Relaxed structures from a DFT study of Al in place of Ti at the head-to-tail 90° domain wall on (101) in tetragonal PbTiO3

They can include metastable forms and reference structures, such as a clean host or a free molecule. Learned potentials proposed many of the starting structures, and made any amorphous part.

The defect with the wall at one place (AlO156Pb52Ti51, charge -1), relaxed in r2SCAN+rVV10:
260
Lattice="5.7218 7.7498 0 -5.7218 7.7498 0 3.587 -0.0001 37.0891" pbc="T T T"
O -1.321 1.937 0.446
O -4.193 5.813 0.39
O -1.322 5.813 0.448
O 1.529 5.813 0.389
O -4.192 9.688 0.389
O -1.321 9.688 0.446
O 1.53 9.687 0.389
O -1.322 13.562 0.446
O 0.13 3.875 1.814
O 0.13 7.75 1.814
O 5.852 7.75 1.813
O 0.13 11.625 1.813
Ti -0.067 1.938 2.061
Ti -0.068 5.813 2.062
Ti -0.067 9.687 2.061
Ti -0.067 13.562 2.061
Pb 2.69 3.875 2.189
Pb 2.69 7.75 2.189
Pb -3.032 7.75 2.189
Pb 2.69 11.625 2.189
O 1.477 1.938 3.244
O 1.477 5.813 3.244
O 1.477 9.687 3.244
O 1.477 13.562 3.244
O -1.383 5.813 3.261
O 4.339 5.813 3.259
O -1.383 9.688 3.26
O 4.339 9.688 3.26
O 2.791 3.875 4.662
O -2.931 7.75 4.662
O 2.791 7.75 4.662
O 2.791 11.625 4.662
Ti -3.184 5.813 4.927
Ti 2.538 5.813 4.927
Ti -3.184 9.688 4.927
Ti 2.538 9.688 4.927
Pb -0.443 3.875 5.038
Pb -0.442 7.75 5.038
Pb 5.279 7.75 5.038
Pb -0.442 11.625 5.038
O 1.23 1.938 6.107
O -1.623 5.813 6.101
O 1.23 5.813 6.107
O 4.099 5.813 6.101
O -1.622 9.688 6.101
O 1.23 9.688 6.107
O 4.099 9.688 6.101
O 1.23 13.563 6.106
O -0.323 3.875 7.526
O -0.323 7.75 7.526
O 5.399 7.75 7.526
O -0.323 11.625 7.526
Ti -0.581 1.938 7.79
Ti -0.581 5.813 7.79
Ti -0.58 9.688 7.79
Ti -0.581 13.563 7.79
Pb 2.159 3.875 7.91
Pb -3.563 7.75 7.91
Pb 2.159 7.75 7.91
Pb 2.159 11.625 7.91
O 0.987 1.938 8.959
O -1.891 5.813 8.967
O 0.987 5.813 8.959
O 3.832 5.813 8.967
O -1.89 9.688 8.967
O 0.987 9.688 8.959
O 3.831 9.688 8.967
O 0.987 13.563 8.959
O 2.281 3.875 10.386
O -3.441 7.75 10.386
O 2.281 7.75 10.386
O 2.281 11.625 10.386
Ti 2.038 1.938 10.656
Ti 2.038 5.813 10.656
Ti 2.038 9.688 10.656
Ti 2.038 13.563 10.656
Pb -0.948 3.875 10.771
Pb -0.948 7.75 10.771
Pb 4.774 7.75 10.771
Pb -0.947 11.625 10.771
O 0.718 1.938 11.831
O -2.125 5.813 11.817
O 0.718 5.813 11.832
O 3.597 5.813 11.819
O -2.125 9.688 11.818
O 0.718 9.688 11.831
O 3.597 9.688 11.818
O 0.718 13.563 11.832
O -0.811 3.876 13.23
O -0.811 7.75 13.23
O 4.912 7.75 13.23
O -0.81 11.625 13.23
Ti -0.983 5.813 13.518
Ti 4.739 5.813 13.519
Ti -0.983 9.688 13.518
Ti 4.739 9.688 13.518
Pb 1.765 3.876 13.612
Pb 1.765 7.75 13.612
Pb -3.956 7.751 13.613
Pb 1.766 11.625 13.612
O 0.526 1.94 14.645
O 0.524 5.813 14.647
O 0.526 9.687 14.645
O 0.526 13.563 14.646
O -2.349 5.813 14.701
O 3.375 5.813 14.705
O -2.347 9.688 14.703
O 3.374 9.688 14.703
O 1.931 3.877 16.073
O 1.931 7.75 16.073
O -3.792 7.751 16.072
O 1.93 11.625 16.072
Ti 2.118 1.94 16.346
Ti 2.12 5.813 16.349
Ti 2.118 9.687 16.346
Ti 2.116 13.563 16.346
Pb -0.645 3.877 16.488
Pb 5.078 7.75 16.492
Pb -0.645 7.75 16.488
Pb -0.644 11.627 16.492
O 0.584 1.938 17.515
O -2.275 5.813 17.52
O 0.587 5.813 17.52
O 3.446 5.813 17.528
O -2.277 9.687 17.524
O 0.584 9.688 17.515
O 3.445 9.69 17.524
O 0.584 13.563 17.516
O -0.722 3.877 18.934
O -0.722 7.75 18.933
O 5.002 7.751 18.936
O -0.719 11.626 18.936
Ti -0.475 5.813 19.225
Ti 5.241 5.813 19.232
Ti -0.474 9.685 19.224
Ti 5.248 9.691 19.224
Pb -3.228 7.759 19.337
Pb 2.494 11.618 19.337
Pb 2.5 3.883 19.358
Pb 2.5 7.745 19.358
O 0.845 1.939 20.382
O -2.036 5.813 20.369
O 0.837 5.814 20.399
O 3.694 5.813 20.393
O -2.03 9.692 20.381
O 0.845 9.688 20.382
O 3.691 9.685 20.381
O 0.846 13.563 20.385
O 2.408 3.879 21.819
O 2.408 7.748 21.819
O -3.333 7.755 21.8
O 2.389 11.622 21.8
Ti 2.651 1.937 22.089
Ti 2.627 5.814 22.121
Ti 2.651 9.691 22.089
Ti 2.63 13.563 22.06
Pb 5.613 7.766 22.236
Pb -0.109 11.611 22.236
Pb -0.098 3.907 22.266
Pb -0.098 7.721 22.267
O 1.094 1.947 23.248
O -1.78 5.813 23.232
O 1.094 9.681 23.248
O 1.081 13.563 23.233
O 1.096 5.814 23.312
O 3.956 5.813 23.275
O -1.75 9.666 23.251
O 3.972 9.711 23.251
O -0.174 3.921 24.698
O -0.174 7.706 24.698
O 5.538 7.756 24.678
O -0.183 11.62 24.678
Ti 5.795 5.814 24.942
Al 0.099 5.814 24.968
Pb -2.63 7.722 25.049
Ti 0.056 9.665 24.954
Ti 5.778 9.713 24.954
Pb 3.092 11.656 25.049
Pb 2.976 3.931 25.086
Pb 2.977 7.696 25.086
O 1.368 1.964 26.125
O -1.446 5.813 26.101
O 4.246 5.813 26.119
O -1.495 9.676 26.119
O 1.369 9.664 26.125
O 4.227 9.7 26.119
O 1.394 13.563 26.109
O 1.436 5.813 26.169
O 2.93 3.866 27.548
O -2.806 7.746 27.532
O 2.93 7.761 27.547
O 2.916 11.63 27.533
Ti 3.181 1.93 27.793
Pb 0.451 3.935 27.832
Ti 3.154 5.813 27.772
Pb 0.451 7.691 27.832
Ti 3.181 9.697 27.793
Ti 3.204 13.563 27.752
Pb 6.158 7.747 27.899
Pb 0.436 11.629 27.899
O 1.609 1.929 28.966
O -1.233 5.813 28.961
O 1.611 5.813 28.986
O 4.467 5.813 28.965
O -1.245 9.685 28.986
O 1.609 9.697 28.966
O 4.477 9.691 28.986
O 1.607 13.563 28.956
O 0.288 3.879 30.398
O 0.288 7.747 30.398
O 6.003 7.75 30.382
O 0.281 11.626 30.382
Ti 0.547 5.813 30.645
Ti 6.273 5.813 30.621
Ti 0.548 9.674 30.619
Ti 6.27 9.701 30.619
Pb 3.537 3.879 30.736
Pb 3.537 7.747 30.736
Pb -2.189 7.753 30.737
Pb 3.533 11.623 30.737
O 1.843 1.937 31.821
O -1.035 5.813 31.814
O 1.846 5.813 31.84
O 4.691 5.813 31.813
O -1.034 9.689 31.813
O 1.843 9.689 31.822
O 4.688 9.687 31.813
O 1.846 13.563 31.821
O 3.376 3.875 33.24
O -2.347 7.75 33.236
O 3.376 7.751 33.24
O 3.374 11.625 33.236
Ti 3.625 1.938 33.48
Ti 3.623 5.813 33.481
Ti 3.625 9.687 33.48
Ti 3.621 13.562 33.484
Pb 0.894 3.873 33.587
Pb 0.894 7.752 33.587
Pb 6.614 7.753 33.581
Pb 0.892 11.622 33.581
O 2.052 1.937 34.659
O -0.793 5.813 34.679
O 2.054 5.813 34.664
O 4.931 5.813 34.678
O -0.791 9.687 34.678
O 2.052 9.689 34.659
O 4.931 9.688 34.678
O 2.051 13.563 34.658
O 0.726 3.875 36.07
O 6.447 7.75 36.067
O 0.726 7.75 36.07
O 0.725 11.625 36.067
Ti 0.909 5.812 36.334
Ti 6.629 5.812 36.332
Ti 0.908 9.688 36.333
Ti 6.63 9.687 36.333
Pb 3.892 3.876 36.412
Pb 3.892 7.75 36.412
Pb -1.83 7.75 36.413
Pb 3.892 11.624 36.413

The defect with the wall at one place (AlO156Pb52Ti51, charge -1), relaxed in r2SCAN+rVV10:
260
Lattice="5.7218 7.7498 0 -5.7218 7.7498 0 2.1353 -0.0001 37.0891" pbc="T T T"
O 1.141 1.939 0.38
O -1.708 5.813 0.439
O 1.142 5.813 0.382
O 4.016 5.813 0.435
O -1.707 9.687 0.437
O 1.141 9.686 0.38
O 4.015 9.688 0.437
O 1.141 13.563 0.38
O -0.265 3.876 1.807
O -0.265 7.749 1.807
O 5.458 7.751 1.806
O -0.264 11.624 1.806
Ti -0.453 1.94 2.08
Ti -0.455 5.813 2.083
Ti -0.453 9.687 2.08
Ti -0.45 13.563 2.08
Pb 2.31 3.877 2.223
Pb -3.412 7.75 2.227
Pb 2.31 7.75 2.223
Pb 2.31 11.627 2.227
O 1.082 1.938 3.249
O 1.082 9.688 3.249
O -1.781 5.813 3.263
O 1.079 5.813 3.255
O 3.941 5.813 3.254
O -1.779 9.689 3.259
O 3.943 9.687 3.259
O 1.082 13.563 3.251
O 2.389 3.877 4.667
O 2.389 7.749 4.668
O -3.335 7.751 4.67
O 2.386 11.625 4.67
Ti -3.573 5.813 4.966
Ti 2.143 5.813 4.959
Ti -3.58 9.691 4.958
Ti 2.142 9.685 4.958
Pb -0.832 3.882 5.093
Pb -0.832 7.744 5.093
Pb 4.896 7.758 5.071
Pb -0.826 11.618 5.071
O 0.823 1.94 6.117
O -2.026 5.813 6.128
O 0.831 5.813 6.134
O 3.705 5.813 6.103
O -2.023 9.685 6.115
O 0.823 9.686 6.117
O 3.699 9.691 6.115
O 0.823 13.563 6.12
O 5.003 7.755 7.533
O -0.718 11.622 7.533
O -0.738 3.879 7.552
O -0.738 7.748 7.553
Ti -0.98 9.69 7.822
Ti 4.741 9.686 7.822
Ti -0.959 13.563 7.793
Ti -0.957 5.813 7.855
Pb 1.769 3.907 8
Pb 1.769 7.72 8
Pb -3.942 7.766 7.969
Pb 1.78 11.61 7.969
O 0.577 1.946 8.981
O -2.286 5.813 9.009
O 0.575 5.813 9.045
O 3.451 5.813 8.965
O -2.301 9.711 8.985
O 0.577 9.68 8.981
O 3.42 9.665 8.985
O 0.59 13.563 8.966
O 1.846 3.921 10.43
O 1.846 7.706 10.43
O -3.867 7.757 10.411
O 1.854 11.62 10.41
Ti 1.616 1.963 10.687
Al 1.572 5.813 10.702
Ti 1.616 9.664 10.687
Ti 1.599 13.563 10.674
Pb -1.304 3.931 10.819
Pb -1.305 7.697 10.819
Pb 4.302 7.721 10.781
Pb -1.42 11.656 10.781
O 3.118 5.813 11.833
O 0.277 13.563 11.841
O 0.303 1.963 11.858
O -2.574 5.813 11.852
O 0.235 5.813 11.902
O -2.555 9.701 11.852
O 0.303 9.664 11.858
O 3.167 9.676 11.852
O -1.258 3.866 13.28
O 4.479 7.746 13.265
O -1.258 7.761 13.28
O -1.243 11.631 13.265
Ti -1.481 5.813 13.504
Ti 4.19 5.813 13.484
Ti -1.508 9.698 13.526
Ti 4.214 9.679 13.525
Pb 1.222 3.934 13.565
Pb -4.485 7.747 13.63
Pb 1.222 7.693 13.565
Pb 1.237 11.63 13.63
O 0.064 1.929 14.698
O -2.794 5.813 14.697
O 0.061 5.813 14.718
O 2.906 5.813 14.693
O -2.804 9.692 14.718
O 0.064 9.698 14.698
O 2.918 9.684 14.718
O 0.067 13.563 14.687
O 1.385 3.88 16.13
O -4.329 7.75 16.114
O 1.385 7.747 16.13
O 1.393 11.627 16.114
Ti 1.125 1.952 16.351
Ti 1.127 5.813 16.377
Ti 1.125 9.675 16.351
Ti 1.122 13.563 16.353
Pb -1.864 3.879 16.466
Pb -1.864 7.747 16.466
Pb 3.862 7.753 16.468
Pb -1.86 11.623 16.468
O -3.018 5.813 17.544
O 2.708 5.813 17.546
O -3.015 9.687 17.545
O 2.707 9.689 17.545
O -0.17 1.937 17.553
O -0.173 5.813 17.571
O -0.17 9.69 17.553
O -0.173 13.563 17.552
O -1.702 3.875 18.972
O -1.703 7.751 18.972
O 4.021 7.75 18.968
O -1.701 11.626 18.968
Ti -1.95 5.813 19.213
Ti 3.774 5.813 19.216
Ti -1.952 9.688 19.211
Ti 3.77 9.689 19.211
Pb 0.779 3.874 19.318
Pb 0.779 7.753 19.318
Pb 6.503 7.753 19.313
Pb 0.781 11.623 19.313
O 2.464 1.939 20.41
O -0.381 5.813 20.396
O 2.466 5.813 20.41
O 5.343 5.813 20.39
O -0.379 9.689 20.39
O 2.464 9.688 20.41
O 5.343 9.687 20.39
O 2.464 13.563 20.41
O 0.946 3.875 21.802
O 0.946 7.751 21.802
O 6.668 7.75 21.799
O 0.947 11.626 21.799
Ti 0.764 1.937 22.066
Pb 3.502 3.875 22.145
Ti 0.763 5.813 22.066
Pb -2.22 7.75 22.143
Pb 3.502 7.751 22.145
Ti 0.764 9.689 22.066
Pb 3.502 11.626 22.143
Ti 0.765 13.563 22.065
O 2.277 1.937 23.21
O 2.277 5.813 23.21
O 2.277 9.689 23.21
O 2.277 13.563 23.21
O -0.593 5.813 23.27
O 5.129 5.813 23.267
O -0.594 9.689 23.267
O 5.128 9.687 23.267
O 3.676 3.875 24.635
O -2.046 7.75 24.635
O 3.675 7.75 24.635
O 3.676 11.625 24.635
Ti -1.847 5.813 24.884
Ti 3.874 5.813 24.882
Ti -1.848 9.687 24.883
Ti 3.874 9.688 24.883
Pb 1.118 3.875 25.011
Pb 1.118 7.75 25.011
Pb 6.84 7.75 25.011
Pb 1.118 11.625 25.011
O 2.329 1.938 26.065
O -0.533 5.813 26.083
O 2.329 5.813 26.065
O 5.189 5.813 26.081
O -0.533 9.688 26.082
O 2.329 9.688 26.065
O 5.189 9.688 26.082
O 2.329 13.563 26.066
O 1.014 3.875 27.484
O 1.014 7.75 27.484
O 6.736 7.75 27.484
O 1.014 11.625 27.484
Ti 1.267 1.938 27.749
Ti 1.267 5.813 27.749
Ti 1.267 9.688 27.749
Ti 1.268 13.563 27.749
Pb 4.248 3.875 27.86
Pb -1.474 7.75 27.86
Pb 4.248 7.75 27.86
Pb 4.248 11.625 27.86
O 2.575 1.938 28.929
O -0.294 5.813 28.923
O 2.575 5.813 28.929
O 5.427 5.813 28.923
O -0.294 9.688 28.923
O 2.575 9.688 28.929
O 5.427 9.688 28.923
O 2.575 13.563 28.929
O 4.126 3.875 30.348
O -1.595 7.75 30.349
O 4.126 7.75 30.348
O 4.126 11.625 30.349
Ti -1.338 5.813 30.612
Ti 4.384 5.813 30.612
Ti -1.338 9.688 30.612
Ti 4.384 9.688 30.612
Pb 1.644 3.875 30.733
Pb 1.644 7.75 30.733
Pb 7.366 7.75 30.733
Pb 1.644 11.625 30.733
O 2.817 1.938 31.782
O -0.028 5.813 31.79
O 2.817 5.813 31.782
O 5.694 5.813 31.79
O -0.028 9.688 31.79
O 2.816 9.688 31.782
O 5.693 9.688 31.79
O 2.817 13.563 31.782
O 1.522 3.875 33.209
O 1.522 7.75 33.209
O 7.244 7.75 33.209
O 1.522 11.625 33.209
Ti 1.764 1.938 33.479
Ti 1.764 5.813 33.479
Ti 1.764 9.687 33.479
Ti 1.764 13.563 33.479
Pb 4.749 3.875 33.594
Pb -0.973 7.75 33.595
Pb 4.749 7.75 33.594
Pb 4.749 11.625 33.595
O 0.206 5.813 34.642
O 5.927 5.813 34.641
O 0.205 9.687 34.641
O 5.927 9.688 34.641
O 3.084 1.938 34.655
O 3.084 5.813 34.656
O 3.084 9.687 34.655
O 3.084 13.562 34.655
O 4.613 3.875 36.053
O -1.109 7.75 36.053
O 4.613 7.75 36.053
O 4.613 11.625 36.053
Ti -0.938 5.813 36.342
Ti 4.784 5.813 36.341
Ti -0.938 9.687 36.341
Ti 4.784 9.688 36.341
Pb 2.035 3.876 36.436
Pb 2.035 7.75 36.436
Pb 7.756 7.751 36.437
Pb 2.034 11.625 36.436

The defect with the wall at one place (AlO156Pb52Ti51, charge -1), relaxed in r2SCAN+rVV10:
260
Lattice="5.7218 7.7498 0 -5.7218 7.7498 0 3.587 -0.0001 37.0891" pbc="T T T"
O -1.314 1.938 0.44
O -4.187 5.813 0.384
O -1.315 5.813 0.44
O 1.534 5.813 0.384
O -4.187 9.688 0.384
O -1.315 9.688 0.44
O 1.535 9.688 0.384
O -1.315 13.563 0.44
O 0.134 3.875 1.808
O 0.134 7.75 1.808
O 5.856 7.75 1.808
O 0.134 11.625 1.808
Ti -0.06 1.938 2.067
Ti -0.06 5.813 2.067
Ti -0.061 9.688 2.067
Ti -0.06 13.563 2.067
Pb 2.698 3.876 2.199
Pb -3.024 7.75 2.199
Pb 2.697 7.751 2.199
Pb 2.698 11.626 2.199
O 1.482 1.938 3.243
O 1.482 5.813 3.242
O 1.482 9.688 3.243
O 1.482 13.563 3.243
O -1.38 5.813 3.257
O 4.342 5.813 3.257
O -1.38 9.688 3.257
O 4.342 9.688 3.257
O 2.795 3.875 4.66
O -2.927 7.75 4.661
O 2.795 7.75 4.66
O 2.795 11.625 4.66
Ti -3.174 5.813 4.935
Ti 2.548 5.813 4.935
Ti -3.174 9.688 4.935
Ti 2.548 9.688 4.935
Pb -0.431 3.876 5.052
Pb -0.431 7.75 5.052
Pb 5.291 7.751 5.052
Pb -0.431 11.625 5.053
O 1.236 1.938 6.108
O -1.616 5.813 6.103
O 1.236 5.813 6.107
O 4.106 5.813 6.103
O -1.616 9.688 6.103
O 1.236 9.688 6.107
O 4.106 9.688 6.103
O 1.236 13.563 6.109
O -0.315 3.875 7.527
O -0.315 7.75 7.528
O 5.406 7.75 7.528
O -0.316 11.625 7.528
Ti -0.567 1.938 7.802
Ti -0.567 5.813 7.802
Ti -0.567 9.688 7.802
Ti -0.567 13.563 7.802
Pb 2.175 3.875 7.927
Pb -3.547 7.749 7.929
Pb 2.175 7.751 7.927
Pb 2.175 11.626 7.929
O 0.996 1.937 8.966
O -1.88 5.813 8.973
O 0.997 5.813 8.964
O 3.84 5.813 8.972
O -1.881 9.687 8.973
O 0.996 9.688 8.966
O 3.841 9.689 8.973
O 0.995 13.563 8.969
O 2.292 3.875 10.391
O -3.431 7.749 10.394
O 2.292 7.751 10.391
O 2.291 11.626 10.394
Ti 2.057 1.937 10.672
Ti 2.058 5.813 10.669
Ti 2.057 9.689 10.672
Ti 2.054 13.563 10.676
Pb -0.926 3.877 10.796
Pb -0.926 7.749 10.796
Pb 4.796 7.751 10.793
Pb -0.926 11.625 10.793
O 0.731 1.939 11.84
O -2.115 5.813 11.834
O 0.733 5.813 11.837
O 3.611 5.813 11.828
O -2.113 9.689 11.829
O 0.731 9.687 11.84
O 3.609 9.686 11.829
O 0.732 13.563 11.849
O -0.8 3.874 13.243
O 4.923 7.749 13.241
O -0.799 7.752 13.243
O -0.8 11.627 13.241
Ti -0.971 5.813 13.546
Ti 4.758 5.813 13.539
Ti -0.963 9.692 13.541
Ti 4.759 9.685 13.541
Pb 1.784 3.871 13.627
Pb -3.929 7.747 13.65
Pb 1.784 7.756 13.627
Pb 1.794 11.63 13.649
O 0.543 1.936 14.658
O -2.332 5.813 14.728
O 0.544 5.813 14.656
O 3.381 5.814 14.708
O -2.336 9.683 14.717
O 0.543 9.691 14.658
O 3.385 9.692 14.717
O 0.536 13.563 14.68
O 1.935 3.873 16.082
O -3.77 7.748 16.099
O 1.934 7.754 16.082
O 1.952 11.628 16.099
Ti 2.114 5.814 16.34
Ti 2.131 1.942 16.367
Ti 2.131 9.686 16.367
Ti 2.102 13.564 16.399
Pb -0.648 3.863 16.522
Pb 5.087 7.724 16.549
Pb -0.648 7.765 16.521
Pb -0.635 11.654 16.548
O 0.599 1.93 17.531
O 0.588 5.813 17.517
O 3.44 5.814 17.523
O -2.255 9.712 17.538
O 0.598 9.697 17.53
O 3.466 9.665 17.538
O -2.272 5.813 17.56
O 0.601 13.563 17.596
O -0.699 3.871 18.951
O 5.029 7.706 18.971
O -0.699 7.757 18.951
O -0.693 11.671 18.97
Ti -0.45 5.814 19.221
Al 5.293 5.813 19.243
Ti -0.469 9.712 19.232
Ti 5.253 9.666 19.232
Pb 2.569 3.906 19.323
Pb 2.569 7.722 19.323
Pb -3.273 7.692 19.361
Pb 2.449 11.685 19.361
O 0.844 1.913 20.404
O -1.994 5.814 20.398
O 0.87 5.814 20.39
O 3.755 5.813 20.382
O -2.013 9.701 20.399
O 0.844 9.715 20.404
O 3.709 9.676 20.399
O 0.911 13.563 20.444
O 2.396 3.88 21.813
O 2.396 7.747 21.813
O -3.312 7.76 21.826
O 2.411 11.617 21.826
Ti 2.688 5.814 22.031
Ti 2.664 1.947 22.073
Pb 5.656 7.689 22.11
Ti 2.665 9.68 22.073
Pb -0.066 11.685 22.111
Ti 2.639 13.563 22.053
Pb -0.08 3.879 22.18
Pb -0.08 7.748 22.181
O 1.093 1.947 23.246
O -1.771 5.814 23.246
O 1.091 5.813 23.236
O 3.971 5.814 23.241
O 1.093 9.68 23.246
O -1.763 9.691 23.266
O 3.959 9.686 23.267
O 1.096 13.563 23.264
O -0.229 3.877 24.665
O 5.499 7.747 24.68
O -0.229 7.75 24.664
O -0.223 11.629 24.68
Ti 0.047 5.813 24.903
Ti 5.763 5.813 24.926
Ti 0.043 9.702 24.901
Ti 5.764 9.674 24.9
Pb 3.025 3.873 25.02
Pb -2.693 7.748 25.02
Pb 3.025 7.753 25.02
Pb 3.029 11.628 25.02
O 1.334 1.939 26.104
O -1.535 5.813 26.095
O 1.338 5.813 26.104
O 4.183 5.813 26.096
O -1.537 9.687 26.095
O 1.335 9.688 26.104
O 4.184 9.689 26.095
O 1.338 13.563 26.122
O 2.877 3.875 27.521
O -2.843 7.751 27.525
O 2.877 7.75 27.521
O 2.879 11.625 27.525
Ti 3.146 1.938 27.764
Ti 3.141 5.813 27.768
Ti 3.145 9.688 27.763
Ti 3.145 13.563 27.765
Pb 0.404 3.872 27.873
Pb 0.404 7.753 27.873
Pb 6.128 7.752 27.878
Pb 0.407 11.624 27.878
O 1.567 1.939 28.947
O 1.567 5.813 28.946
O 1.567 9.687 28.947
O -1.28 5.813 28.96
O 4.441 5.813 28.96
O -1.279 9.688 28.959
O 4.442 9.687 28.959
O 1.569 13.563 28.951
O 0.263 3.875 30.374
O 0.263 7.75 30.374
O 5.986 7.751 30.376
O 0.264 11.625 30.377
Ti 0.525 5.812 30.622
Ti 6.249 5.813 30.623
Ti 0.526 9.687 30.622
Ti 6.248 9.688 30.622
Pb 3.511 3.875 30.735
Pb -2.211 7.75 30.734
Pb 3.511 7.75 30.735
Pb 3.51 11.625 30.734
O 1.83 1.939 31.811
O -1.049 5.813 31.801
O 1.829 5.812 31.81
O 4.673 5.813 31.802
O -1.048 9.687 31.802
O 1.83 9.687 31.811
O 4.674 9.688 31.802
O 1.83 13.563 31.813
O 3.371 3.875 33.228
O -2.351 7.75 33.227
O 3.371 7.75 33.227
O 3.37 11.625 33.227
Ti 3.618 1.937 33.481
Ti 3.618 5.813 33.481
Ti 3.617 9.688 33.481
Ti 3.617 13.562 33.481
Pb 0.885 3.875 33.589
Pb 0.885 7.75 33.588
Pb 6.607 7.75 33.589
Pb 0.885 11.625 33.589
O 2.052 1.938 34.651
O -0.792 5.812 34.669
O 2.051 5.813 34.651
O 4.931 5.813 34.669
O -0.791 9.687 34.669
O 2.051 9.687 34.651
O 4.93 9.688 34.669
O 2.052 13.562 34.652
O 0.733 3.875 36.061
O 0.733 7.75 36.061
O 6.454 7.75 36.061
O 0.733 11.625 36.061
Ti 0.91 5.813 36.335
Ti 6.631 5.813 36.336
Ti 0.909 9.688 36.335
Ti 6.631 9.688 36.336
Pb 3.888 3.875 36.42
Pb -1.834 7.75 36.42
Pb 3.888 7.75 36.42
Pb 3.888 11.626 36.42
